Relaxed structures: amorphous Hf60Lu28Y12 oxide

A learned potential made each cell by melting and quenching, and DFT then relaxed it at 0 K.

A cell of the glass, with its volume free (Hf21Lu10O63Y4), relaxed in r2SCAN+rVV10:
98
Lattice="10.8598 0 0 0 10.8598 0 0 0 10.8598" pbc="T T T"
O 9.341 10.3 0.083
O 8.111 2.043 0.172
Hf 1.678 5.121 0.441
O 9.219 7.225 0.378
Hf 2.229 1.529 0.47
O 6.041 4.949 0.51
O 10.759 3.898 0.729
Hf 4.726 6.507 0.705
Lu 6.12 2.756 0.842
Hf 4.435 9.94 0.97
Hf 7.878 5.716 1.053
O 4.381 1.207 1.152
O 2.562 3.39 1.168
O 0.863 8.868 1.31
O 6.638 7.304 1.363
O 6.43 10.039 1.414
O 4.21 8.096 1.813
Y 8.662 0.634 1.876
O 3.548 5.479 1.991
O 0.876 6.087 2.024
O 1.33 0.876 2.11
O 7.874 3.977 2.117
Hf 10.338 7.597 2.057
O 9.028 6.149 2.722
O 8.857 9.308 2.669
O 6.893 1.601 2.758
Lu 10.121 4.254 2.827
O 9.899 2.076 3.025
O 3.687 10.137 3.035
Lu 1.557 9.841 3.085
O 5.113 3.295 3.163
Hf 3.136 3.813 3.277
Y 6.547 8.588 3.268
Lu 4.835 1.061 3.411
Y 2.833 7.039 3.448
O 1.127 3.802 3.723
O 0.167 8.055 3.846
Hf 7.116 3.37 3.911
Hf 0.715 1.807 4.117
O 2.895 1.929 4.087
O 0.17 10.702 4.424
O 4.864 7.601 4.458
O 6.476 5.128 4.74
O 3.394 5.304 4.662
O 8.001 7.883 4.734
Hf 9.522 9.231 4.659
O 8.979 4.033 4.809
O 5.8 10.5 4.762
O 2.236 8.579 5.074
O 7.231 2.192 5.569
Lu 4.164 9.353 5.556
Hf 5.005 5.975 5.798
Y 8.36 5.981 5.75
O 8.439 10.354 5.939
O 10.784 2.089 5.96
O 10.266 8.631 6.472
Hf 8.919 2.792 6.605
Lu 6.614 0.466 6.682
Hf 1.35 8.785 6.923
O 2.659 10.479 6.9
O 6.644 6.718 6.966
O 4.205 7.487 7.142
O 2.112 3.357 7.155
O 4.845 4.625 7.307
O 1.675 6.679 7.269
O 7.884 4.253 7.41
O 9.996 5.856 7.354
O 5.22 9.76 7.387
O 4.782 1.356 7.62
Hf 0.923 4.869 7.849
Hf 9.25 10.022 7.762
O 8.651 1.187 7.863
Lu 0.961 1.633 7.866
O 0.361 10.462 8.07
Hf 3.94 3.089 8.235
O 10.427 3.294 8.334
Hf 5.981 8.079 8.299
O 7.487 9.509 8.585
Hf 3.73 10.602 8.619
Hf 3.051 6.848 8.796
O 2.326 8.758 8.781
Lu 6.509 4.927 8.88
O 10.037 8.453 9.066
O 2.802 1.592 9.205
O 2.608 4.746 9.216
Hf 9.485 6.558 9.192
O 7.46 7.036 9.438
O 4.986 6.601 9.466
O 5.364 3.206 9.646
O 0.413 5.738 9.714
O 5.013 9.316 9.926
O 8.568 4.758 10.138
O 0.407 1.469 10.246
Hf 9.688 2.929 10.243
Lu 0.473 9.83 10.276
O 2.731 10.453 10.712
O 2.786 6.798 10.802
Lu 7.751 8.94 10.786

A cell of the glass, with its volume free (Hf21Lu10O63Y4), relaxed in r2SCAN+rVV10:
98
Lattice="10.7213 0 0 0 10.7213 0 0 0 10.7213" pbc="T T T"
O 2.533 2.058 0.107
O 8.533 4.715 0.092
O 0.787 5.729 0.074
O 5.055 9.402 0.121
O 5.736 6.584 0.34
Hf 9.6 6.407 0.371
Hf 6.736 8.44 0.489
Hf 9.263 2.885 0.612
Lu 9.697 9.951 0.582
O 10.528 1.223 0.834
Hf 6.308 1.422 0.872
Lu 1.681 3.78 1.006
O 3.394 5.056 0.975
O 2.356 7.728 1.06
O 7.526 10.464 1.334
Y 3.092 9.821 1.352
Hf 5.316 5.014 1.476
O 8.651 8.027 1.502
O 7.894 2.37 2.041
O 5.446 2.963 2.12
O 0.517 9.686 2.052
O 5.061 0.389 2.199
O 10.525 3.463 2.258
O 9.878 6.154 2.414
O 6.346 8.211 2.594
O 7.082 5.255 2.746
Lu 1.1 7.705 2.825
O 2.836 3.139 2.894
Y 0.479 1.184 3.033
O 4.479 5.899 3.097
O 2.582 0.478 3.161
Hf 8.081 7.045 3.346
Hf 4.194 1.764 3.425
O 3.186 8.565 3.429
Lu 7.106 10.311 3.424
Hf 7.021 3.356 3.581
O 1.349 5.749 3.808
Hf 10.437 4.654 4.002
Hf 4.898 7.613 3.965
O 6.415 1.454 4.229
Lu 3.083 4.755 4.286
O 9.43 0.607 4.388
O 8.386 8.852 4.5
O 0.802 2.885 4.698
O 5.241 3.606 4.731
O 8.635 3.64 4.697
O 0.785 8.725 4.684
O 9.256 6.255 4.799
O 5.49 9.513 4.901
O 6.572 7.002 5.008
Lu 2.613 9.915 5.062
O 3.731 1.21 5.434
Hf 10.056 9.688 5.544
O 3.932 6.559 5.609
O 0.889 0.457 5.817
Lu 9.811 2.249 5.979
O 2.853 4.03 6.321
Hf 6.737 8.761 6.336
Y 5.902 1.627 6.35
Hf 2.162 2.178 6.416
O 10.396 4.484 6.359
Lu 5.135 4.764 6.572
Hf 8.722 5.558 6.618
O 8.464 9.751 7.031
O 8.051 1.853 7.079
O 2.706 9.187 7.162
O 7.138 4.618 7.313
O 7.762 7.268 7.252
O 10.655 8.639 7.32
Hf 3.631 7.277 7.476
O 5.274 8.393 7.594
O 6.201 0.009 7.704
O 0.567 2.429 7.688
O 4.98 2.984 7.712
O 2.847 1.452 8.252
O 1.769 6.676 8.334
Lu 0.672 4.686 8.364
O 4.702 5.849 8.403
O 9.642 6.045 8.403
Hf 9.011 8.186 8.508
Hf 8.08 0.549 8.568
Hf 1.347 8.748 8.75
Y 4.34 10.141 8.875
O 10.095 0.184 9.081
O 2.572 4.329 9.416
Lu 6.75 5.4 9.37
O 3.302 8.133 9.399
Hf 1.039 1.418 9.515
Hf 4.026 2.903 9.463
O 7.881 9.509 9.688
O 0.112 3.245 10.05
O 7.928 7.118 9.987
O 10.465 8.189 10.049
O 1.962 10.268 9.958
O 5.065 1.225 10.065
O 7.91 1.772 10.187
Hf 2.724 6.383 10.347
O 5.61 3.876 10.427

A cell of the glass, with its volume free (Hf22Lu10O65Y4), relaxed in r2SCAN+rVV10:
101
Lattice="10.9471 0 0 0 10.9471 0 0 0 10.9471" pbc="T T T"
O 2.047 1.556 0.068
O 1.169 7.614 0.318
Lu 3.397 7.823 0.32
O 10.695 10.845 0.579
O 9.845 8.397 0.705
O 7.873 0.005 0.764
O 7.144 4.893 0.783
Lu 5.317 3.565 1.034
Hf 1.753 3.264 1.085
O 1.831 5.347 1.242
Hf 1.757 0.102 1.396
O 5.158 1.52 1.402
Hf 6.376 6.957 1.492
Lu 5.831 10.347 1.556
O 4.945 8.321 1.719
Y 9.042 4.562 1.94
Hf 9.069 9.867 1.907
O 10.909 3.374 1.958
O 3.412 3.458 2.312
O 3.572 10.683 2.269
Lu 0.382 7.601 2.382
O 5.009 5.531 2.451
O 7.386 8.762 2.47
O 1.617 1.643 2.742
O 2.599 7.4 2.669
Hf 3.019 5.471 2.934
O 1.042 9.713 2.865
O 7.422 6.003 3.148
O 10.225 5.958 3.093
Hf 4.164 1.626 3.251
O 8.7 2.879 3.251
O 9.684 0.351 3.371
O 5.719 3.049 3.511
O 9.725 8.718 3.544
O 6.046 0.237 3.61
Hf 10.607 2.224 3.6
Lu 2.995 9.224 3.818
O 1.674 4.855 4.247
Hf 6.019 4.934 4.253
Lu 8.004 7.795 4.426
Y 7.378 1.788 4.519
O 4.816 8.502 4.652
Hf 10.876 9.988 4.697
O 3.795 0.175 4.793
O 0.696 7.638 4.903
O 3.186 2.603 5.005
O 4.093 5.471 5.042
Hf 10.794 5.618 4.98
O 10.389 3.617 5.139
O 0.342 1.049 5.267
O 6.477 6.571 5.495
Hf 5.628 10.245 5.491
O 7.545 9.626 5.647
O 1.784 9.902 5.599
O 6.899 3.839 5.795
O 9.192 6.465 5.857
Hf 2.303 0.992 5.955
Hf 2.513 4.23 6.077
Hf 4.627 7.234 6.21
O 5.906 1.079 6.274
O 8.624 1.186 6.378
O 10.205 9.346 6.509
O 1.045 5.666 6.725
O 1.441 2.725 6.953
Lu 7.664 5.549 6.986
Hf 0.864 7.842 6.968
O 2.864 7.756 6.974
Lu 10.193 2.458 7.061
O 5.174 9.055 7.201
Hf 8.596 10.174 7.434
Y 6.81 2.304 7.73
O 3.088 0.719 7.779
O 3.582 3.997 7.768
O 5.355 6.239 7.848
O 8.625 3.726 8.02
O 7.841 8.45 8.146
O 1.266 9.315 8.362
Lu 3.349 9.646 8.351
O 7.778 0.644 8.812
O 10.649 1.375 8.866
O 10.846 7.257 8.924
Y 2.243 2.42 9.021
O 7.797 6.146 9.024
Lu 6.032 7.88 9.122
Hf 4.353 5.068 9.296
O 9.563 9.73 9.347
O 6.169 3.767 9.419
O 2.721 6.288 9.55
Hf 8.938 7.64 9.822
Hf 8.103 4.365 9.965
O 4.587 9.131 9.978
O 0.978 3.879 10.119
Hf 9.232 0.89 10.229
Hf 0.444 9.225 10.174
Hf 0.859 5.849 10.251
O 3.649 3.664 10.574
O 5.114 6.404 10.731
O 9.686 5.667 10.773
O 2.267 9.817 10.803
O 8.835 2.741 10.884
O 7.286 7.949 10.908

A cell of the glass, with its volume free (Hf21Lu9O63Y5), relaxed in r2SCAN+rVV10:
98
Lattice="10.8573 0 0 0 10.8573 0 0 0 10.8573" pbc="T T T"
O 7.586 0.531 0.027
Hf 8.588 9.556 0.048
O 6.605 5.316 0.14
Y 1.2 1.01 0.228
Lu 3.591 9.047 0.193
Hf 2.134 5.578 0.616
O 1.761 7.591 0.658
O 7.478 8.26 1.139
Hf 6.075 1.398 1.435
O 10.397 2.142 1.359
O 4.891 3.11 1.408
O 0.281 4.962 1.435
O 2.172 10.19 1.447
O 4.861 10.43 1.428
O 4.657 7.713 1.518
Hf 9.185 3.988 1.803
Lu 5.263 5.542 1.797
O 9.571 10.067 1.824
O 7.861 2.431 1.978
O 8.466 5.77 2.042
O 2.447 1.893 2.124
O 2.836 4.777 2.344
Hf 1.123 3.412 2.479
Hf 6.1 8.827 2.516
Lu 0.557 9.149 2.503
O 7.137 0.01 2.655
Hf 9.11 0.86 2.816
Hf 3.376 0.092 2.975
O 5.045 1.397 3.296
O 0.169 0.476 3.404
O 10.14 3.611 3.579
O 5.584 4.408 3.568
O 6.121 6.949 3.573
Y 3.861 3.16 3.796
Y 8.522 6.98 3.839
O 10.591 7.779 3.931
O 4.822 9.681 3.966
O 2.088 9.592 4.101
O 7.622 9 4.252
O 1.738 3.646 4.389
Lu 6.267 0.349 4.73
O 2.922 1.14 4.703
O 8.523 0.667 4.829
Hf 5.912 5.486 5.148
Hf 1.094 0.472 5.182
Lu 3.625 8.347 5.192
O 7.85 5.505 5.301
Hf 0.209 3.947 5.627
O 6.823 2.342 5.73
O 10.632 1.969 5.805
O 10.638 9.791 5.777
O 10.356 5.83 5.889
Hf 0.185 7.714 5.921
Hf 8.532 9.645 5.936
O 4.449 4.077 5.96
O 2.058 7.088 6.077
O 4.894 6.863 6.177
O 8.835 7.725 6.409
Hf 8.67 1.987 6.568
O 6.733 10.126 6.719
O 3.992 9.337 6.885
O 9.4 3.817 7.149
O 1.544 0.422 7.183
Hf 5.624 2.975 7.232
O 1.437 4.188 7.199
Y 3.101 5.62 7.35
Hf 8.576 5.791 7.263
O 9.121 0.22 7.456
O 6.662 4.729 7.5
O 5.007 1.157 7.673
Lu 5.737 8.397 7.87
O 0.088 8.531 7.906
Hf 0.037 10.578 8.232
Lu 3.314 10.823 8.232
O 7.508 2.061 8.361
O 4.451 3.884 8.723
O 7.252 6.746 8.724
O 9.924 6.033 8.82
O 4.398 6.937 8.816
Hf 6.43 0.329 9.036
Lu 0.309 4.141 9.038
O 0.012 1.949 9.075
O 7.51 9.439 9.193
Hf 5.652 5.512 9.303
O 1.678 5.968 9.378
O 4.903 9.805 9.4
O 1.802 9.556 9.517
Hf 0.706 7.736 9.64
O 2.953 1.292 9.946
Lu 9.019 1.981 10.11
O 10.169 10.705 10.146
O 5.518 1.693 10.308
Hf 3.876 2.991 10.535
O 9.195 4.058 10.578
Y 8.511 6.32 10.638
O 1.83 3.564 10.769
O 4.02 5.193 10.825
O 9.964 8.007 10.777

A cell of the glass, with its volume free (Hf21Lu10O63Y4), relaxed in r2SCAN+rVV10:
98
Lattice="10.6293 0 0 0 10.6293 0 0 0 10.6293" pbc="T T T"
O 9.451 0.772 0.023
O 3.348 8.942 0.075
O 1.842 6.758 0.21
O 6.943 4.132 0.411
O 9.478 3.777 0.647
O 4.308 3.488 0.828
O 4.454 6.592 1.074
O 7.2 6.64 1.051
O 9.073 8.898 1.1
O 5.56 1.053 1.393
O 10.1 6.294 1.419
O 1.004 9.214 1.366
Lu 7.878 0.049 1.628
O 0.791 1.913 1.599
Hf 8.479 5.22 1.626
Hf 2.883 7.734 1.622
Lu 2.386 3.379 1.893
Hf 5.89 3.068 1.99
O 5.934 9.157 1.959
Hf 1.483 0.147 2.528
Hf 5.939 7.21 2.483
O 7.781 2.131 2.588
O 3.267 9.537 2.713
Hf 9.797 2.644 2.862
Y 10.246 8.016 2.926
O 10.007 0.56 3.01
O 2.981 1.493 2.979
O 5.802 4.952 3.008
Hf 4.802 0.214 3.133
O 0.592 4.046 3.073
O 1.651 7.09 3.195
O 8.64 4.547 3.44
O 4.236 7.185 3.587
O 3.036 4.311 3.715
O 5.382 2.192 3.788
O 7.253 7.193 4.023
O 1.073 9.645 4.112
O 6.582 10.484 4.08
O 8.976 9.137 4.264
Hf 1.193 5.457 4.376
Hf 4.486 5.362 4.576
O 10.101 6.437 4.815
Hf 7.223 1.749 4.871
O 9.378 2.243 4.898
Y 2.966 8.509 4.94
O 3.952 0.057 5.034
Hf 10.106 0.076 5.08
Lu 2.998 2.199 5.155
Hf 8.114 5.533 5.224
Hf 7.323 8.994 5.381
O 7.134 3.652 5.455
O 2.762 6.272 5.603
O 1.031 1.326 5.705
O 1.27 4.039 5.847
O 5.234 8.38 5.854
O 8.241 0.236 6.018
O 4.162 3.847 6.038
O 5.97 5.66 6.04
O 5.903 1.613 6.47
O 0.079 9.33 6.456
O 7.902 7.346 6.637
O 9.183 4.683 6.679
Hf 10.469 3.056 6.887
Hf 4.768 10.477 6.941
Hf 5.939 3.668 7.114
O 3.245 1.303 7.17
O 3.109 9.225 7.232
Lu 2.654 4.843 7.421
O 6.593 9.592 7.395
Hf 5.883 7.231 7.472
Y 10.069 7.546 7.52
Lu 1.37 0.039 7.579
O 10.094 1.292 7.962
O 1.664 2.962 8.135
O 4.138 6.293 8.195
Lu 8.027 0.431 8.365
O 7.445 2.701 8.352
O 1.127 6.183 8.351
O 6.623 5.287 8.478
O 4.393 3.684 8.648
O 10.108 3.901 8.835
O 0.912 8.926 8.911
O 9.106 9.102 8.868
O 4.741 0.596 8.952
Hf 3.291 2.03 9.027
Y 2.737 7.819 9
Hf 8.195 4.281 9.301
O 5.789 7.923 9.387
O 9.087 6.241 9.512
O 1.795 0.787 9.76
Lu 0.248 2.308 10.058
Lu 7.794 8.023 10.149
Lu 5.073 5.218 10.163
Hf 0.397 5.534 10.237
O 7.216 10.214 10.262
Hf 10.453 9.705 10.391
O 1.629 4.001 10.607
Lu 5.17 9.935 10.556

A cell of the glass, with its volume free (Hf21Lu10O63Y4), relaxed in r2SCAN+rVV10:
98
Lattice="10.8336 0 0 0 10.8336 0 0 0 10.8336" pbc="T T T"
O 8.348 4.746 0.018
O 10.376 2.833 0.105
O 0.163 5.588 0.125
Hf 3.531 4.601 0.233
O 5.16 9.013 0.296
Hf 3.475 10.431 0.288
O 7.799 7.854 0.403
O 10.774 8.698 0.531
O 1.591 0.546 0.556
Hf 9.014 1.37 0.736
Lu 7.15 6.022 1.231
Hf 5.868 1.973 1.282
Hf 6.824 9.359 1.297
Hf 10.157 4.506 1.552
Hf 0.732 9.982 1.789
O 4.349 0.867 1.871
O 7.249 0.619 1.999
O 2.735 9.549 2.002
O 3.084 4.716 2.126
O 10.002 0.433 2.342
O 9.045 2.817 2.422
O 6.208 3.597 2.456
O 8.65 5.377 2.625
O 0.245 6.098 2.686
O 0.735 3.546 2.792
O 5.85 6.521 2.852
O 5.748 9.453 3.029
O 8.017 8.534 3.228
O 0.403 8.945 3.521
Y 4.695 4.854 3.625
Lu 3.945 10.416 3.622
Hf 10.615 2.07 3.739
O 1.505 0.743 3.845
Hf 1.597 5.196 3.776
Lu 9.63 7.153 3.879
Hf 7.87 3.914 4
Lu 8.068 10.744 3.973
O 2.943 6.626 4.079
Hf 6.261 7.84 4.252
O 7.485 1.897 4.534
O 4.513 1.427 4.823
O 3.038 3.991 4.947
O 8.05 5.869 4.924
O 9.474 3.336 4.968
O 9.906 0.479 5.098
O 4.566 8.806 5.128
Hf 0.593 9.931 5.188
O 6.066 3.802 5.381
Hf 2.643 1.812 5.45
O 0.531 5.819 5.52
O 5.139 6.187 5.494
O 6.59 10.588 5.495
O 0.828 2.653 5.577
O 9.914 8.511 5.684
Hf 3.373 7.32 5.892
Hf 6.197 1.718 6.049
O 2.464 10.696 5.981
O 6.958 8.039 6.155
O 1.623 8.349 6.304
Hf 4.723 4.57 6.791
Y 9.763 1.984 6.852
Hf 5.753 9.43 6.921
Lu 1.47 4.335 6.977
Lu 7.548 6.118 6.961
O 3.129 5.728 7.136
Hf 10.773 7.297 7.067
O 3.181 2.819 7.215
O 7.755 1.36 7.525
O 5.223 0.501 7.676
O 4.144 8.393 7.677
O 0.505 0.535 7.814
O 5.591 3.016 7.938
O 8.235 4.263 7.937
Lu 2.112 9.782 8.025
O 5.74 5.715 8.152
O 9.071 7.007 8.201
O 0.181 3.101 8.287
O 0.718 5.885 8.308
O 7.028 9.446 8.513
O 0.339 8.588 8.599
Hf 4.037 2.109 9.015
Hf 6.85 0.534 9.12
O 2.746 0.609 9.242
Y 9.907 4.724 9.26
Lu 6.718 4.156 9.512
Hf 0.813 1.572 9.64
Lu 4.626 7.447 9.659
Y 9.152 8.92 9.711
O 2.52 3.186 9.919
O 2.795 8.868 9.973
O 10.038 0.416 10.106
O 2.99 6.208 10.133
Lu 1.173 7.277 10.185
O 5.14 0.74 10.27
O 7.369 2.142 10.516
O 4.953 3.176 10.625
O 7.846 10.452 10.718
O 5.42 5.644 10.829
